Relaxed structures from a DFT study of Cl substituting for Al at the Σ11 (113)[1-10] symmetric tilt grain boundary in L12 Al3Sc

They can include metastable forms and reference structures, such as a clean host or a free molecule. Learned potentials proposed many of the starting structures, and made any amorphous part.

A bicrystal and its third vector (Al131ClSc44), relaxed in r2SCAN:
176
Lattice="11.5587 0 0 -2.8897 9.5839 0 0 0 27.7578" pbc="T T T"
Al 4.334 4.708 0
Al 10.113 4.712 0
Sc 1.443 4.839 0
Sc 7.225 4.84 0
Al 0.033 9.57 0
Al 2.858 9.57 0
Al 5.812 9.57 0
Al 8.636 9.569 0
Al -0.01 2.578 1.355
Al 2.897 2.576 1.354
Al 5.77 2.577 1.355
Al 8.677 2.579 1.355
Al 1.444 7.408 1.386
Al 7.224 7.409 1.386
Sc -1.445 7.4 1.474
Sc 4.334 7.401 1.471
Sc 4.332 0.416 2.612
Sc 10.113 0.418 2.615
Al 1.444 0.468 2.558
Al 7.223 0.469 2.56
Al 0.009 5.194 2.555
Al 2.879 5.194 2.553
Al 5.791 5.196 2.554
Al 8.659 5.195 2.557
Sc 1.444 3.051 3.837
Al 4.335 3.052 3.808
Sc 7.225 3.053 3.836
Al 10.113 3.056 3.811
Al 0.001 7.847 3.854
Al 2.888 7.849 3.852
Al 5.78 7.849 3.852
Al 8.666 7.848 3.854
Sc -1.445 5.666 5.048
Sc 4.335 5.663 5.041
Al -0.001 0.877 5.07
Al 2.886 0.874 5.067
Al 5.783 0.874 5.065
Al 8.667 0.876 5.067
Al 1.443 5.67 5.051
Al 7.225 5.671 5.052
Al -0.005 3.495 6.305
Al 2.888 3.494 6.301
Al 5.782 3.495 6.3
Al 8.672 3.496 6.305
Al -1.445 8.276 6.318
Sc 1.444 8.281 6.309
Al 4.336 8.275 6.312
Sc 7.224 8.286 6.312
Sc 1.439 1.305 7.536
Al 4.335 1.311 7.522
Sc 7.23 1.308 7.533
Al 10.113 1.318 7.536
Al -0.001 6.095 7.546
Al 2.893 6.101 7.538
Al 5.778 6.103 7.539
Al 8.669 6.098 7.549
Al 1.436 3.923 8.786
Sc 4.335 3.92 8.77
Al 7.233 3.927 8.785
Sc 10.113 3.928 8.808
Al 0 8.711 8.783
Al 2.893 8.709 8.773
Al 5.782 8.718 8.784
Al 8.665 8.719 8.793
Al 2.877 1.735 9.969
Al 5.79 1.735 9.968
Al 0.006 1.755 10.009
Al 8.665 1.756 10.008
Sc 1.444 6.542 10.019
Sc 7.224 6.548 10.023
Al -1.445 6.541 10.054
Al 4.335 6.536 10.059
Al 2.832 4.361 11.189
Al 5.836 4.363 11.189
Sc 4.328 9.194 11.24
Al 0.006 4.412 11.319
Al 8.665 4.414 11.32
Al 1.447 9.098 11.31
Al 7.223 9.128 11.318
Sc -1.437 9.185 11.254
Sc 4.331 2.159 12.334
Sc 10.118 2.206 12.396
Al 1.438 2.19 12.478
Al 7.232 2.2 12.479
Al -0.016 7.004 12.522
Al 2.902 7.048 12.533
Al 8.688 7.011 12.521
Al 5.765 7.056 12.533
Al 0.033 0.036 13.878
Al 2.874 0.032 13.877
Al 5.805 0.061 13.879
Al 8.623 0.061 13.877
Cl 4.332 4.129 13.879
Sc 1.547 4.759 13.878
Sc 7.125 4.776 13.879
Al -1.444 4.873 13.877
Al -0.018 7.003 15.235
Al 2.903 7.046 15.223
Al 8.689 7.011 15.236
Al 5.764 7.056 15.223
Al 1.436 2.189 15.275
Al 7.23 2.199 15.276
Sc 4.33 2.158 15.423
Sc 10.116 2.206 15.36
Al 0.007 4.411 16.437
Al 8.665 4.414 16.437
Al 1.447 9.097 16.445
Al 7.223 9.126 16.437
Sc -1.437 9.185 16.502
Sc 4.326 9.194 16.516
Al 2.833 4.362 16.567
Al 5.836 4.361 16.567
Al 0.005 1.755 17.747
Al 8.666 1.755 17.749
Al -1.445 6.542 17.703
Sc 1.446 6.541 17.737
Al 4.335 6.536 17.697
Sc 7.225 6.546 17.732
Al 2.877 1.733 17.789
Al 5.788 1.734 17.789
Sc 10.114 3.926 18.949
Al 1.436 3.923 18.972
Sc 4.335 3.92 18.986
Al 7.233 3.927 18.971
Al -0.001 8.71 18.973
Al 2.892 8.709 18.983
Al 5.781 8.717 18.973
Al 8.665 8.718 18.964
Sc 1.439 1.305 20.22
Al 4.335 1.311 20.235
Sc 7.229 1.308 20.224
Al 10.113 1.317 20.22
Al -0.001 6.095 20.211
Al 2.893 6.102 20.22
Al 5.778 6.102 20.217
Al 8.669 6.098 20.209
Al -1.446 8.275 21.438
Sc 1.445 8.281 21.449
Al 4.335 8.275 21.444
Sc 7.224 8.284 21.445
Al -0.005 3.494 21.451
Al 2.887 3.495 21.456
Al 5.782 3.494 21.456
Al 8.672 3.495 21.452
Al 0 0.875 22.686
Al 2.887 0.875 22.69
Al 5.782 0.874 22.692
Al 8.668 0.876 22.69
Sc -1.446 5.666 22.71
Al 1.443 5.67 22.707
Sc 4.334 5.664 22.716
Al 7.225 5.671 22.704
Sc 1.443 3.052 23.921
Al 4.334 3.052 23.95
Sc 7.224 3.053 23.921
Al 10.112 3.055 23.946
Al 0 7.848 23.902
Al 2.889 7.848 23.906
Al 5.78 7.849 23.905
Al 8.667 7.847 23.903
Sc 4.333 0.416 25.145
Sc 10.114 0.418 25.143
Al 1.444 0.468 25.2
Al 7.223 0.469 25.198
Al 0.009 5.194 25.201
Al 2.876 5.196 25.204
Al 5.79 5.195 25.204
Al 8.656 5.197 25.2
Sc -1.445 7.4 26.284
Sc 4.334 7.401 26.287
Al -0.01 2.578 26.403
Al 2.897 2.576 26.404
Al 5.77 2.577 26.403
Al 8.677 2.579 26.403
Al 1.444 7.408 26.372
Al 7.224 7.409 26.371

A bicrystal and its third vector (Al65ClSc22), relaxed in r2SCAN:
88
Lattice="5.7793 0 0.0007 2.8897 9.5839 0.0002 0.0033 -0.0005 27.8147" pbc="T T T"
Al 4.335 4.698 0.002
Sc 7.224 4.829 0.001
Al 5.813 9.561 0.001
Al 8.636 9.561 0.002
Al 2.9 2.57 1.356
Al 5.77 2.568 1.356
Al 7.228 7.4 1.389
Sc 4.339 7.394 1.475
Sc 4.334 0.408 2.614
Al 1.445 0.46 2.561
Al 2.881 5.187 2.557
Al 5.792 5.186 2.558
Sc 1.446 3.042 3.837
Al 4.336 3.045 3.813
Al 2.889 7.84 3.856
Al 5.783 7.84 3.857
Sc 4.336 5.657 5.046
Al 2.888 0.867 5.065
Al 5.783 0.867 5.065
Al 7.226 5.667 5.053
Al 2.892 3.488 6.299
Al 5.779 3.488 6.299
Al 4.336 8.268 6.318
Sc 7.226 8.278 6.313
Sc 1.446 1.298 7.528
Al 4.336 1.304 7.526
Al 2.895 6.098 7.545
Al 5.778 6.098 7.545
Al 1.446 3.921 8.779
Sc 4.336 3.914 8.769
Al 2.894 8.704 8.789
Al 5.778 8.704 8.789
Al 2.875 1.738 9.981
Al 5.798 1.738 9.981
Sc 7.226 6.543 10.029
Al 4.337 6.535 10.075
Al 2.846 4.371 11.213
Al 5.827 4.371 11.213
Al 7.227 9.094 11.343
Sc 4.337 9.196 11.266
Sc 4.337 2.168 12.353
Al 1.447 2.211 12.492
Al 2.911 7.038 12.556
Al 5.764 7.037 12.557
Al 0.032 0.077 13.909
Al 2.865 0.077 13.908
Cl 4.338 4.135 13.909
Sc 1.448 4.789 13.908
Al 1.45 2.21 15.325
Al 2.912 7.036 15.26
Al 5.765 7.036 15.26
Sc 4.339 2.167 15.464
Al 7.229 9.092 16.474
Al 2.849 4.371 16.604
Al 5.829 4.37 16.605
Sc 4.339 9.194 16.551
Al 4.339 6.534 17.743
Al 2.877 1.736 17.836
Al 5.8 1.736 17.837
Sc 7.229 6.542 17.789
Al 1.449 3.919 19.039
Sc 4.339 3.912 19.048
Al 2.897 8.703 19.029
Al 5.781 8.703 19.028
Sc 1.449 1.297 20.289
Al 4.338 1.302 20.292
Al 2.898 6.097 20.272
Al 5.78 6.098 20.272
Al 2.896 3.486 21.519
Al 5.783 3.486 21.519
Al 4.339 8.267 21.5
Sc 7.229 8.277 21.505
Al 2.892 0.865 22.753
Al 5.787 0.865 22.753
Sc 4.34 5.656 22.771
Al 7.229 5.666 22.765
Sc 1.451 3.041 23.981
Al 4.34 3.044 24.005
Al 2.892 7.839 23.961
Al 5.786 7.839 23.962
Sc 4.34 0.407 25.205
Al 1.45 0.458 25.257
Al 2.884 5.185 25.259
Al 5.795 5.186 25.259
Sc 4.338 7.391 26.344
Al 7.227 7.398 26.429
Al 2.905 2.568 26.462
Al 5.775 2.57 26.461
